Relaxed surfaces of Pt3Ru4 (R-3m)

Miller indices refer to the conventional cell with roughly a = 2.7 Å, c = 46.3 Å. A slab's termination, or an adsorbate's site, needn't be the most stable one. Unless it was free, the lattice is the bulk crystal's, which may come from another functional.

A (0001) slab (Pt3Ru4), relaxed in r2SCAN with the first 3 atoms held:
7
Lattice="2.7222 0 0 -1.3611 2.3575 0 0 0 27.6605" pbc="T T F"
Ru 1.361 0.786 11.809
Ru 0 1.572 13.886
Ru 0 0 16.148
Pt 0 0 7.259
Pt 0 1.572 9.613
Ru 1.361 0.786 18.2
Pt 0 0 20.46
